Crystal record: Cs2IrBr5 (P4/mmm)

This crystal was built from Cs2RhCl5 (P4/mmm; itself a constructed crystal) by replacing Cl by Br, then replacing Rh by Ir.

We optimised the atoms and lattice with plane-wave r2SCAN in VASP, keeping the symmetry. For comparison we relaxed it with PBEsol (VASP) and the machine-learned potential MACE-MPA-0.

Computing times, on virtual CPUs of a shared Intel Xeon server
Method | k-points | One run
r2SCAN (VASP) | 5×5×8 | not given
r2SCAN (GPAW) | 5×5×8 | 6 min on 8 CPUs
PBEsol (VASP) | 5×5×8 | not given
revTPSS (VASP) | 5×5×8 | not given
HSE12s (VASP) | 3×3×4 | not given
MACE-MPA-0 | n/a | under 1 s on 1 CPU
One run is the wall time to compute the 8-atom cell from scratch, at fixed geometry with those k-points, plus any analysis of its bands, orbitals and charges, which differs between methods.

A machine-learned potential finds that this structure, once disturbed, distorts and gains at least 10 meV per atom. r2SCAN often misses the gap of magnetic compounds like this one. The formation energy's elemental references include the Br2 molecule. The spins were started parallel, and another order may lie lower.

data_Cs2IrBr5
_symmetry_space_group_name_H-M 'P4/mmm'
_symmetry_Int_Tables_number 123
_cell_length_a 7.648
_cell_length_b 7.648
_cell_length_c 5.184
_cell_angle_alpha 90
_cell_angle_beta 90
_cell_angle_gamma 90
loop_
_atom_site_label
_atom_site_fract_x
_atom_site_fract_y
_atom_site_fract_z
Br1 0 0 0.5
Br2 0.2316 0.2316 0
Ir1 0 0 0
Cs1 0 0.5 0.5

At 0 K, MACE-MPA-0 finds it unstable, with imaginary vibration at the zone centre (down to 30i cm⁻¹).

Property | Method and value
Formation energy (eV/atom) | r2SCAN gives −1.305, PBEsol gives −1.149, MACE-MPA-0 gives −1.162
Spin moment per atom (μB) | r2SCAN gives 0.03, PBEsol gives 0.00
Volume per atom (Å³) | r2SCAN gives 37.91, PBEsol gives 36.01, MACE-MPA-0 gives 39.46
Bulk modulus (GPa) | MACE-MPA-0 gives 8

It has no band gap in r2SCAN, and the states at the Fermi level are mainly Ir d and Br p. Local-orbital LDA in the program SIESTA disagrees on the volume per atom, giving 32.64 Å³. r2SCAN-L in the program VASP has no result, as it failed a test of convergence. The hybrid HSE06 in the program VASP has no result, as it failed a test of convergence.